Relaxed crystal structures

CsFeO2 (I-42d), relaxed in PBE0:
{"group": "I-42d", "cell": {"a": 5.951, "c": 8.373}, "sites": [["Cs", "4b", 0, 0, 0.5], ["Fe", "4a", 0, 0, 0], ["O", "8d", 0.0667, 0.25, 0.125]]}
